Relaxed structures from a DFT study of interstitial H in amorphous In-Ga-Zn oxide (In:Ga:Zn = 1:3:2)

They can include metastable forms and reference structures, such as a clean host or a free molecule. Learned potentials proposed many of the starting structures, and made any amorphous part.

A periodic cell (Ga36HIn12O96Zn24, charge -1), relaxed in r2SCAN:
169
Lattice="12.8171 0 0 0 12.8171 0 0 0 12.8171" pbc="T T T"
O 12.761 0.437 0.007
Ga 3.278 10.248 0.118
O 12.526 10.758 0.414
O 2.901 12.039 0.39
O 4.923 9.45 0.506
Ga 12.813 5.15 0.648
Ga 2.889 5.091 0.735
O 11.694 6.615 0.676
O 6.354 7.061 0.767
Ga 9.748 0.563 0.913
Zn 4.48 7.573 0.85
O 12.573 3.284 0.954
O 5.959 12.204 0.989
In 0.281 8.849 1.124
Ga 4.317 2.718 1.23
Ga 9.368 9.079 1.184
O 8.273 1.278 1.618
Zn 7.746 3.295 1.586
O 2.35 9.516 1.558
Zn 6.236 10.312 1.575
O 4.31 4.522 1.738
O 1.417 5.447 1.737
O 8.986 7.32 1.685
Ga 12.546 12.15 1.689
O 11.033 9.118 2.007
O 8.114 10.119 2.032
Zn 2.701 0.131 2.087
Ga 6.628 0.679 2.074
O 10.806 12.64 2.25
O 6.018 2.466 2.254
Ga 7.293 7.024 2.359
O 3.817 6.999 2.525
O 0.766 0.658 2.565
O 3.438 1.8 2.572
Ga 0.149 2.401 2.573
In 10.881 6.952 2.633
O 8.825 4.105 2.874
O 0.44 7.78 2.891
O 11.663 5.071 2.963
O 6.51 5.532 3.132
O 4.984 10.476 3.108
Ga 3.158 10.177 3.166
O 0.093 11.027 3.229
O 11.241 2.235 3.29
Ga 2.224 7.447 3.329
Ga 4.609 5.515 3.426
Ga 10.455 3.87 3.583
Zn 0.636 5.181 3.668
O 2.716 11.868 3.724
O 6.118 0.425 3.826
O 7.217 8.204 3.815
O 1.016 3.291 3.886
Ga 8.208 9.763 3.896
Ga 10.847 0.552 3.995
In 11.508 9.712 4.057
Ga 5.743 2.292 4.229
Ga 7.79 4.923 4.373
O 2.268 5.919 4.384
H 8.886 6.083 4.391
O 10.55 7.845 4.43
O 2.652 8.921 4.359
In 2.811 2.534 4.516
O 4.513 3.776 4.478
Ga 5.554 11.58 4.454
Ga 0.962 12.186 4.503
O 9.696 10.579 4.64
O 7.235 3.146 4.944
O 7.182 10.9 4.907
O 9.355 0.711 5.018
O 4.748 6.41 5.114
O 12.128 0.047 5.194
O 1.813 0.957 5.422
O 10.169 4.034 5.405
Zn 6.37 7.437 5.387
O 4.664 1.47 5.807
O 0.049 5.821 5.767
Zn 11.664 7.388 5.887
O 12.45 9.196 5.903
Zn 1.634 9.263 5.945
In 8.875 2.436 6.071
O 4.729 11.309 6.057
In 8.629 11.88 6.088
O 7.16 5.668 6.158
Ga 1.881 6.006 6.179
O 1.414 11.2 6.162
In 3.135 12.511 6.416
In 4.941 4.916 6.492
Zn 12.772 1.114 6.761
O 2.676 4.433 6.824
In 11.684 4.514 6.848
O 2.191 7.64 6.979
O 6.529 8.459 7.026
O 7.625 1.027 7.133
Zn 8.834 5.633 7.085
Ga 5.825 1.705 7.22
O 11.427 2.463 7.327
Zn 5.69 10.159 7.262
Zn 12.315 10.588 7.291
O 10.607 6.499 7.397
O 10.233 11.195 7.633
O 5.75 3.483 7.7
O 7.435 11.062 7.73
O 9.014 3.604 7.82
O 1.425 1.751 8.028
Ga 1.781 3.554 8.245
O 4.646 6.347 8.235
O 12.554 12.454 8.303
O 0.241 4.576 8.444
Ga 3.352 7.764 8.404
O 3.045 12.278 8.498
In 6.54 7.207 8.606
O 4.047 9.501 8.559
Ga 8.846 10.269 8.561
O 12.248 9.08 8.712
Ga 10.331 2.679 8.81
Ga 10.962 7.789 8.801
O 5.618 0.92 8.853
Zn 7.207 3.926 8.865
O 7.959 5.745 8.926
Ga 1.377 0.159 9.113
O 9.223 8.584 9.142
Ga 10.842 12.207 9.184
In 7.688 0.575 9.324
O 9.904 0.983 9.313
Zn 4.033 0.712 9.782
O 2.813 3.762 9.772
O 2.603 6.851 9.821
Ga 3.353 10.745 9.838
O 8.912 11.524 9.941
Zn 3.98 5.348 9.966
Zn 9.505 5.564 10.068
O 7.654 2.574 10.188
O 11.236 6.589 10.177
O 10.444 3.848 10.269
Zn 12.421 4.752 10.272
Zn 0.244 9.787 10.34
O 1.545 11.291 10.305
O 11.587 11.187 10.54
O 6.386 7.681 10.606
O 2.287 1.061 10.656
O 5.616 4.756 10.794
O 4.547 11.906 10.842
O 0.185 2.845 10.98
Zn 8.332 8.433 10.998
Ga 2.04 2.869 11.193
O 3.448 9.486 11.247
O 7.132 0.144 11.38
Ga 1.756 7.038 11.427
Zn 5.459 9.161 11.43
Zn 6.179 3.003 11.466
Zn 9.053 2.978 11.54
O 8.859 6.62 11.584
Ga 8.123 11.463 11.627
O 0.729 5.46 11.738
O 0.668 8.485 11.833
O 7.306 9.884 11.821
Zn 1.488 12.483 11.945
In 6.909 5.912 11.968
Zn 10.754 7.202 11.978
Ga 5.429 0.01 12.157
O 10.067 9.129 12.246
Ga 11.009 10.78 12.184
Ga 12.127 2.095 12.386
O 5.052 1.813 12.495
O 10.299 1.88 12.544
O 3.232 6.568 12.498
O 7.651 3.935 12.594
O 9.569 11.807 12.748
O 2.811 3.359 12.784

A periodic cell (Ga36HIn12O96Zn24, charge -1), relaxed in HSE06:
169
Lattice="12.8171 0 0 0 12.8171 0 0 0 12.8171" pbc="T T T"
O 12.76 0.436 0.003
Ga 3.299 10.256 0.113
O 12.501 10.772 0.423
O 2.889 12.031 0.374
O 4.932 9.44 0.499
Ga 12.815 5.128 0.635
Ga 2.888 5.088 0.742
O 11.631 6.518 0.665
O 6.362 7.048 0.788
Ga 9.732 0.565 0.907
Zn 4.488 7.568 0.87
O 12.558 3.272 0.962
O 5.955 12.213 0.976
In 0.31 8.9 1.13
Ga 4.321 2.717 1.218
Ga 9.378 9.058 1.194
O 2.368 9.53 1.549
O 8.257 1.272 1.607
Zn 7.743 3.291 1.596
Zn 6.235 10.325 1.566
O 4.301 4.509 1.746
O 1.408 5.405 1.735
O 8.995 7.31 1.705
Ga 12.523 12.163 1.694
O 11.049 9.101 1.998
O 8.115 10.091 2.027
Zn 2.675 0.115 2.069
Ga 6.611 0.687 2.064
O 6.011 2.467 2.263
O 10.792 12.667 2.254
Ga 7.307 7.011 2.375
O 3.43 1.781 2.528
O 3.812 6.973 2.533
O 0.749 0.66 2.559
Ga 0.132 2.4 2.577
In 10.909 6.941 2.613
O 0.463 7.767 2.831
O 8.82 4.084 2.898
O 11.661 5.072 3.012
O 6.514 5.523 3.142
O 4.982 10.477 3.102
Ga 3.164 10.169 3.162
O 0.059 11.036 3.236
O 11.237 2.25 3.314
Ga 2.226 7.436 3.326
Ga 4.617 5.491 3.426
Ga 10.447 3.881 3.611
Zn 0.648 5.155 3.669
O 2.694 11.852 3.696
O 6.094 0.423 3.805
O 7.216 8.192 3.825
O 1.03 3.269 3.877
Ga 8.194 9.752 3.889
Ga 10.855 0.569 4.004
In 11.496 9.702 4.051
Ga 5.75 2.275 4.249
O 2.641 8.916 4.344
Ga 7.782 4.902 4.384
O 2.242 5.934 4.4
H 8.887 6.068 4.408
O 10.583 7.828 4.403
Ga 5.552 11.581 4.443
In 2.816 2.489 4.451
O 4.497 3.737 4.481
Ga 0.965 12.18 4.506
O 9.687 10.539 4.648
O 7.194 10.932 4.86
O 7.242 3.12 4.956
O 9.378 0.7 5.054
O 4.741 6.366 5.114
O 12.149 0.077 5.19
O 1.861 0.94 5.403
O 10.165 4.021 5.431
Zn 6.364 7.402 5.39
O 4.706 1.439 5.823
O 0.046 5.814 5.798
Zn 11.667 7.385 5.881
O 12.448 9.201 5.888
Zn 1.634 9.264 5.936
O 4.723 11.288 6.036
In 8.876 2.428 6.086
O 7.151 5.643 6.15
In 8.642 11.857 6.069
Ga 1.871 6.017 6.193
O 1.422 11.203 6.157
In 3.147 12.497 6.412
In 4.909 4.901 6.505
Zn 12.76 1.121 6.775
O 2.681 4.471 6.859
In 11.678 4.522 6.861
O 2.191 7.649 6.989
O 6.487 8.416 7.035
Zn 8.832 5.646 7.062
O 7.645 1.032 7.168
Ga 5.845 1.702 7.234
Zn 5.692 10.137 7.241
O 11.434 2.484 7.347
Zn 12.306 10.579 7.292
O 10.606 6.512 7.399
O 10.255 11.211 7.639
O 5.754 3.485 7.693
O 7.47 10.999 7.651
O 9.025 3.6 7.823
O 1.428 1.764 8.013
Ga 1.776 3.565 8.247
O 4.629 6.345 8.247
O 12.563 12.467 8.316
O 0.233 4.572 8.449
Ga 3.343 7.771 8.415
Ga 8.867 10.285 8.55
O 3.052 12.293 8.486
In 6.513 7.187 8.617
O 4.035 9.506 8.565
O 12.261 9.077 8.709
Ga 10.339 2.691 8.823
Zn 7.232 3.927 8.833
Ga 10.966 7.8 8.802
O 5.644 0.946 8.878
O 7.957 5.758 8.902
Ga 1.389 0.176 9.1
O 9.247 8.612 9.146
Ga 10.854 12.222 9.184
In 7.712 0.632 9.349
O 9.927 0.999 9.337
Zn 4.038 0.713 9.77
O 2.802 3.767 9.774
O 2.604 6.875 9.844
Ga 3.353 10.756 9.837
O 8.879 11.559 9.908
Zn 3.969 5.352 9.977
Zn 9.5 5.585 10.05
O 7.669 2.61 10.199
O 11.227 6.604 10.175
O 10.441 3.867 10.27
Zn 12.419 4.764 10.274
Zn 0.244 9.796 10.34
O 1.549 11.298 10.288
O 11.558 11.171 10.537
O 2.277 1.072 10.64
O 6.388 7.686 10.6
O 5.601 4.788 10.837
O 4.546 11.926 10.842
O 0.183 2.855 11.002
Zn 8.329 8.44 10.98
Ga 2.034 2.875 11.191
O 3.461 9.508 11.245
O 7.142 0.162 11.382
Ga 1.753 7.045 11.446
Zn 5.465 9.173 11.418
Zn 6.192 3.036 11.473
Zn 9.068 3.013 11.56
O 8.84 6.625 11.571
Ga 8.126 11.476 11.604
O 0.729 5.47 11.738
O 7.306 9.905 11.782
O 0.667 8.492 11.854
Zn 1.489 12.493 11.929
In 6.91 5.926 11.982
Zn 10.735 7.191 11.984
Ga 5.443 0.028 12.146
Ga 10.995 10.775 12.186
O 10.059 9.127 12.258
Ga 12.123 2.088 12.393
O 5.067 1.826 12.492
O 10.298 1.88 12.55
O 3.216 6.576 12.525
O 7.66 3.958 12.609
O 9.562 11.815 12.735
O 2.82 3.367 12.771

A periodic cell (Ga36HIn12O96Zn24, charge -1), relaxed in r2SCAN:
169
Lattice="12.8171 0 0 0 12.8171 0 0 0 12.8171" pbc="T T T"
O 12.811 0.346 0.032
Ga 3.28 10.195 0.129
H 10.089 5.343 0.415
O 12.502 10.677 0.437
O 2.93 11.995 0.386
O 4.91 9.365 0.495
Ga 12.498 5.109 0.638
O 6.344 6.962 0.679
Ga 2.719 5.034 0.754
O 11.931 6.996 0.773
Zn 4.474 7.455 0.815
Ga 9.722 0.556 0.923
O 12.723 3.152 0.973
O 5.963 12.19 0.993
Ga 9.361 9.009 1.122
Ga 4.3 2.722 1.233
In 0.268 8.822 1.256
Zn 6.238 10.274 1.52
O 9.005 7.202 1.565
O 2.325 9.474 1.564
O 8.286 1.288 1.724
Zn 7.726 3.298 1.706
O 1.225 5.429 1.672
Ga 12.536 12.101 1.699
O 4.134 4.497 1.82
O 8.107 10.042 1.983
Zn 2.679 0.091 2.072
Ga 6.608 0.679 2.08
O 10.944 9.174 2.078
O 5.982 2.46 2.312
Ga 7.282 6.954 2.256
O 10.804 12.63 2.254
O 3.38 1.779 2.536
O 0.741 0.607 2.636
Ga 0.11 2.349 2.599
O 3.834 7.018 2.56
In 10.897 7.016 2.64
O 11.619 5.085 2.824
O 8.808 4.29 2.97
O 6.471 5.469 3.065
O 0.451 7.805 3.089
O 4.971 10.407 3.05
Ga 3.151 10.144 3.168
O 0.091 10.981 3.238
O 11.167 2.243 3.289
Ga 4.554 5.479 3.437
Ga 2.256 7.451 3.402
Ga 10.473 3.909 3.597
Zn 0.632 5.207 3.577
O 7.288 8.112 3.723
O 2.715 11.84 3.709
O 6.024 0.36 3.805
Ga 8.217 9.719 3.846
O 0.901 3.304 3.929
Ga 10.814 0.539 3.993
In 11.466 9.717 4.097
Ga 5.651 2.166 4.308
Ga 7.595 4.699 4.334
In 2.713 2.535 4.433
O 2.314 5.865 4.389
O 2.718 8.915 4.421
Ga 5.519 11.492 4.412
O 4.455 3.686 4.531
O 10.463 7.799 4.454
Ga 0.955 12.192 4.489
O 9.661 10.567 4.652
O 7.165 10.853 4.832
O 9.322 0.69 5.018
O 7.201 2.983 4.954
O 4.871 6.27 5.141
O 12.115 0.057 5.186
Zn 6.46 7.373 5.314
O 1.833 0.951 5.406
O 10.145 4.11 5.395
O 0.015 5.796 5.687
O 7.668 5.814 5.744
O 4.721 1.405 5.929
Zn 11.652 7.39 5.873
O 12.433 9.196 5.902
Zn 1.62 9.281 5.949
O 4.682 11.224 6.005
In 8.929 2.407 6.107
In 8.564 11.858 6.075
Ga 1.804 6.001 6.163
O 1.406 11.215 6.161
In 3.166 12.517 6.397
In 4.701 4.827 6.554
Zn 12.717 1.112 6.775
O 2.585 4.43 6.849
In 11.686 4.517 6.852
O 6.46 8.383 6.936
O 2.154 7.615 6.979
Zn 8.939 5.587 7.108
O 7.674 1 7.212
Zn 5.648 10.085 7.206
Ga 5.913 1.748 7.29
O 11.342 2.466 7.287
Zn 12.291 10.61 7.276
O 10.684 6.528 7.399
O 5.886 3.574 7.626
O 7.394 10.959 7.644
O 10.211 11.23 7.641
O 8.955 3.606 7.802
O 1.378 1.758 8.026
O 4.63 6.314 8.228
Ga 1.724 3.551 8.297
O 12.559 12.45 8.296
Ga 3.327 7.728 8.406
O 0.201 4.581 8.468
O 4.013 9.473 8.54
O 3.09 12.305 8.484
In 6.521 7.227 8.573
Ga 8.811 10.319 8.562
O 12.218 9.105 8.68
Ga 10.271 2.737 8.826
O 8.009 5.835 8.833
Ga 10.907 7.835 8.763
O 5.689 1.123 8.991
Zn 7.186 4.029 9.015
Ga 1.397 0.161 9.092
O 9.192 8.635 9.143
Ga 10.844 12.235 9.178
O 9.956 1.022 9.343
In 7.767 0.742 9.46
Zn 4.072 0.718 9.781
O 2.805 3.761 9.784
O 2.63 6.807 9.841
Ga 3.371 10.74 9.826
O 8.852 11.578 9.933
Zn 4.035 5.321 10.028
O 10.44 3.986 10.164
O 11.067 6.707 10.204
O 7.814 2.703 10.302
Zn 12.318 4.673 10.315
Zn 0.243 9.843 10.265
O 1.561 11.301 10.266
Zn 9.37 5.747 10.363
O 6.432 7.794 10.529
O 11.566 11.203 10.541
O 2.31 1.043 10.645
O 5.742 4.767 10.743
O 4.582 11.899 10.828
O 0.175 2.778 10.992
Zn 8.374 8.42 10.993
Ga 2.025 2.838 11.191
O 3.428 9.486 11.239
O 7.146 0.175 11.449
Ga 1.704 6.974 11.406
Zn 5.468 9.169 11.43
Zn 6.316 3.024 11.565
Ga 8.11 11.466 11.638
O 0.564 5.497 11.729
O 0.562 8.448 11.703
Zn 9.323 3.314 11.78
Zn 11.509 7.542 11.827
In 7.177 5.948 11.866
O 7.344 9.867 11.889
Zn 1.533 12.461 11.928
Ga 5.424 0.022 12.17
O 10.092 9.077 12.193
Ga 11.001 10.778 12.188
Ga 12.164 2.018 12.437
O 5.09 1.833 12.529
O 10.338 1.799 12.536
O 3.132 6.515 12.531
O 7.684 3.947 12.748
O 2.825 3.344 12.755
O 10.692 4.734 12.786
O 9.557 11.783 12.77

A periodic cell (Ga36HIn12O96Zn24, charge -1), relaxed in HSE06:
169
Lattice="12.8171 0 0 0 12.8171 0 0 0 12.8171" pbc="T T T"
O 12.796 0.333 0.028
Ga 3.28 10.186 0.127
H 10.1 5.364 0.414
O 2.906 11.972 0.371
O 4.908 9.356 0.491
O 12.49 10.671 0.463
Ga 12.503 5.108 0.633
O 6.353 6.953 0.687
Ga 2.72 5.029 0.757
O 11.942 6.998 0.783
Zn 4.479 7.449 0.831
Ga 9.716 0.556 0.93
O 12.714 3.147 0.968
O 5.959 12.201 0.978
Ga 9.374 8.996 1.135
Ga 4.308 2.719 1.214
In 0.273 8.82 1.263
Zn 6.233 10.286 1.507
O 9.017 7.199 1.59
O 2.328 9.463 1.559
O 8.273 1.274 1.719
Zn 7.728 3.288 1.706
O 1.223 5.402 1.67
Ga 12.521 12.099 1.714
O 4.131 4.483 1.82
O 8.107 10.024 1.974
Zn 2.66 0.072 2.051
Ga 6.591 0.687 2.073
O 10.951 9.166 2.09
O 5.978 2.461 2.313
Ga 7.291 6.953 2.262
O 10.795 12.644 2.267
O 3.372 1.762 2.478
O 0.73 0.608 2.623
Ga 0.1 2.346 2.589
O 3.837 6.991 2.572
In 10.915 7.015 2.642
O 11.618 5.091 2.849
O 8.813 4.264 2.978
O 4.969 10.412 3.043
O 6.486 5.462 3.061
O 0.477 7.802 3.074
Ga 3.155 10.132 3.159
O 11.17 2.25 3.291
O 0.058 10.999 3.266
Ga 4.576 5.456 3.429
Ga 2.269 7.443 3.416
Ga 10.477 3.91 3.608
Zn 0.642 5.195 3.577
O 7.278 8.117 3.721
O 2.696 11.818 3.675
O 5.995 0.364 3.786
Ga 8.202 9.721 3.836
O 0.915 3.292 3.904
Ga 10.829 0.556 4.004
In 11.457 9.712 4.103
Ga 5.661 2.156 4.331
Ga 7.603 4.688 4.329
In 2.716 2.501 4.354
O 2.297 5.876 4.415
O 10.492 7.793 4.447
O 2.728 8.912 4.418
Ga 5.515 11.497 4.4
O 4.438 3.648 4.528
Ga 0.966 12.195 4.5
O 9.651 10.536 4.663
O 7.175 10.892 4.795
O 7.209 2.98 4.961
O 9.35 0.688 5.053
O 4.896 6.214 5.137
O 12.141 0.1 5.19
Zn 6.47 7.35 5.317
O 1.899 0.938 5.369
O 10.157 4.081 5.404
O 0.004 5.784 5.715
O 7.718 5.828 5.705
O 4.768 1.379 5.948
Zn 11.66 7.39 5.881
O 12.436 9.205 5.898
Zn 1.625 9.291 5.941
O 4.68 11.216 5.987
In 8.928 2.409 6.12
In 8.578 11.847 6.058
Ga 1.785 6.007 6.182
O 1.42 11.227 6.16
In 3.183 12.516 6.396
In 4.663 4.809 6.56
Zn 12.674 1.114 6.811
O 2.576 4.457 6.88
In 11.671 4.521 6.87
O 6.428 8.357 6.942
O 2.145 7.621 6.989
Zn 8.933 5.601 7.109
O 7.69 1.014 7.238
Zn 5.651 10.075 7.187
Ga 5.931 1.756 7.307
O 11.328 2.485 7.32
Zn 12.274 10.601 7.286
O 10.683 6.535 7.408
O 5.88 3.586 7.613
O 7.421 10.932 7.595
O 10.222 11.241 7.647
O 8.954 3.617 7.801
O 1.369 1.757 8.008
O 4.611 6.313 8.227
Ga 1.709 3.547 8.296
O 12.555 12.454 8.315
Ga 3.315 7.731 8.414
O 0.189 4.569 8.473
O 4 9.475 8.544
O 3.093 12.316 8.473
In 6.49 7.219 8.582
Ga 8.821 10.33 8.552
O 12.215 9.101 8.682
Ga 10.247 2.745 8.845
O 7.99 5.852 8.818
Ga 10.901 7.841 8.772
O 5.702 1.15 9.01
Zn 7.181 4.042 9.007
Ga 1.402 0.164 9.08
O 9.2 8.656 9.145
Ga 10.841 12.239 9.192
O 9.96 1.028 9.362
In 7.776 0.766 9.468
Zn 4.072 0.713 9.767
O 2.792 3.755 9.778
Ga 3.369 10.745 9.825
O 2.633 6.819 9.857
O 8.841 11.591 9.914
Zn 4.025 5.314 10.018
O 10.429 3.994 10.174
O 11.053 6.725 10.213
O 1.563 11.302 10.246
O 7.824 2.718 10.292
Zn 12.315 4.664 10.32
Zn 9.362 5.755 10.347
Zn 0.239 9.845 10.266
O 6.423 7.811 10.516
O 2.297 1.044 10.631
O 11.55 11.194 10.551
O 5.741 4.783 10.746
O 4.583 11.912 10.823
O 0.176 2.776 11.006
Zn 8.359 8.432 10.982
Ga 2.022 2.835 11.188
O 3.436 9.502 11.236
O 7.158 0.179 11.44
Ga 1.702 6.975 11.416
Zn 5.469 9.187 11.422
Zn 6.328 3.041 11.556
Ga 8.123 11.476 11.625
O 0.553 5.508 11.729
O 0.564 8.45 11.709
Zn 9.332 3.321 11.8
Zn 11.512 7.547 11.837
In 7.175 5.951 11.871
O 7.342 9.889 11.866
Zn 1.524 12.46 11.916
Ga 5.441 0.033 12.153
O 10.092 9.083 12.211
Ga 11.002 10.776 12.203
Ga 12.162 2.007 12.441
O 5.102 1.839 12.515
O 10.338 1.8 12.553
O 3.119 6.519 12.55
O 2.835 3.354 12.737
O 7.687 3.951 12.75
O 10.697 4.742 12.805
O 9.561 11.792 12.764

A periodic cell (Ga36In12O96Zn24), relaxed in r2SCAN:
168
Lattice="12.8171 0 0 0 12.8171 0 0 0 12.8171" pbc="T T T"
O 7.564 4.1 0.016
Ga 3.313 10.22 0.104
Ga 12.375 5.084 0.34
O 2.932 12.011 0.36
O 4.949 9.419 0.518
O 12.517 10.678 0.459
Ga 2.686 5.029 0.712
O 11.83 6.899 0.712
O 6.221 7.033 0.811
O 12.483 3.195 0.9
Zn 4.326 7.591 0.919
Ga 9.686 0.588 0.959
O 6.001 12.202 1.019
Ga 4.279 2.731 1.245
In 0.27 8.785 1.248
Ga 9.355 9.064 1.159
O 1.102 5.366 1.463
O 8.917 7.265 1.544
O 2.351 9.461 1.525
Zn 6.228 10.315 1.612
O 8.26 1.397 1.702
Ga 12.52 12.118 1.706
Zn 7.659 3.435 1.837
O 4.128 4.53 1.771
Zn 2.626 0.139 2.043
O 8.093 10.054 2.04
Ga 6.606 0.731 2.088
O 10.969 9.128 2.075
O 5.961 2.498 2.326
Ga 7.257 6.984 2.334
O 10.79 12.668 2.265
O 3.379 1.792 2.546
Ga 0.027 2.417 2.535
O 0.693 0.675 2.556
O 3.791 7.008 2.624
In 10.799 6.96 2.58
O 11.565 5.093 2.9
O 0.482 7.74 3.037
O 8.807 4.343 3.105
O 6.482 5.459 3.111
O 4.937 10.406 3.082
Ga 3.111 10.163 3.152
O 0.078 10.98 3.231
O 11.152 2.294 3.389
Zn 0.628 5.284 3.397
Ga 4.551 5.465 3.438
Ga 2.258 7.462 3.521
O 2.674 11.862 3.654
O 6.012 0.38 3.81
O 0.909 3.376 3.79
Ga 10.475 3.962 3.773
O 7.304 8.089 3.829
Ga 8.225 9.703 3.899
Ga 10.831 0.558 4.011
In 11.47 9.685 4.097
Ga 5.619 2.171 4.33
In 2.671 2.612 4.414
O 2.236 5.838 4.411
O 10.468 7.778 4.423
O 2.681 8.972 4.447
Ga 5.499 11.508 4.424
O 4.463 3.702 4.496
Ga 7.577 4.743 4.456
Ga 0.958 12.156 4.498
O 9.667 10.543 4.696
O 7.15 10.864 4.817
O 9.293 0.695 4.972
O 7.16 2.998 4.991
O 4.85 6.31 5.13
O 12.111 12.811 5.181
O 1.825 0.977 5.357
Zn 6.427 7.407 5.42
O 10.064 4.203 5.556
O 12.785 5.8 5.8
Zn 11.602 7.36 5.889
O 12.431 9.181 5.924
O 4.734 1.413 5.983
O 7.517 5.75 5.973
Zn 1.624 9.27 6.024
O 4.644 11.223 5.996
In 8.52 11.896 6.046
In 8.902 2.39 6.076
Ga 1.771 5.899 6.223
O 1.434 11.225 6.162
In 3.162 12.563 6.398
In 4.851 4.867 6.544
Zn 12.77 1.068 6.725
O 2.758 4.335 6.732
O 2.237 7.549 6.972
O 11.373 2.396 7.122
In 11.717 4.542 7.055
O 6.453 8.374 7.064
O 7.691 0.986 7.238
Zn 8.935 5.431 7.232
Zn 5.591 10.085 7.232
Ga 5.939 1.749 7.332
Zn 12.188 10.589 7.263
O 10.574 6.595 7.454
O 7.263 11.09 7.61
O 10.143 11.282 7.644
O 5.893 3.569 7.696
O 8.841 3.444 7.859
O 1.465 1.627 7.98
Ga 1.96 3.39 8.157
O 0.6 4.596 8.296
O 4.815 6.311 8.289
O 12.563 12.389 8.294
Ga 3.451 7.676 8.364
Ga 8.66 10.457 8.524
O 3.148 12.228 8.489
O 4.071 9.434 8.554
Ga 10.343 2.642 8.663
In 6.787 7.219 8.683
Ga 10.612 7.94 8.736
O 12.01 9.111 8.719
O 8.844 8.704 8.929
Ga 1.432 0.046 9.075
O 5.756 1.224 9.089
Zn 7.183 3.972 9.092
O 8.151 5.704 9.146
O 10.962 4.266 9.224
Ga 10.849 12.225 9.186
O 10.037 1.051 9.43
In 7.83 0.814 9.507
O 2.926 3.594 9.729
Zn 4.133 0.628 9.758
O 2.715 6.776 9.808
Ga 3.408 10.666 9.842
Zn 4.019 5.226 9.889
O 8.845 11.646 9.937
Zn 12.693 4.481 10.122
Zn 0.17 9.831 10.237
O 1.579 11.201 10.256
Zn 9.835 5.373 10.352
O 10.309 7.234 10.432
O 7.954 2.764 10.468
O 2.343 0.928 10.63
O 11.56 11.229 10.573
O 5.643 4.593 10.75
O 6.694 7.567 10.77
O 4.615 11.839 10.845
O 0.262 2.704 10.954
Zn 8.603 8.522 10.953
Ga 2.124 2.709 11.156
O 3.515 9.406 11.252
Ga 1.771 7.017 11.351
O 7.124 0.221 11.473
O 0.526 5.602 11.53
Zn 5.586 9.089 11.501
Zn 6.347 2.885 11.605
Ga 8.096 11.515 11.649
O 0.559 8.441 11.684
Zn 11.528 7.582 11.801
O 7.374 9.881 11.755
Zn 1.483 12.405 11.92
Zn 9.249 3.344 12.028
O 10.687 4.673 12.024
In 6.626 5.839 12.048
Ga 11.006 10.857 12.236
Ga 5.398 12.805 12.201
O 10.078 9.19 12.258
Ga 12.109 2.004 12.355
O 10.283 1.774 12.512
O 3.146 6.542 12.536
O 5.073 1.802 12.564
O 2.814 3.321 12.731
O 12.747 0.331 12.787
O 9.521 11.816 12.806
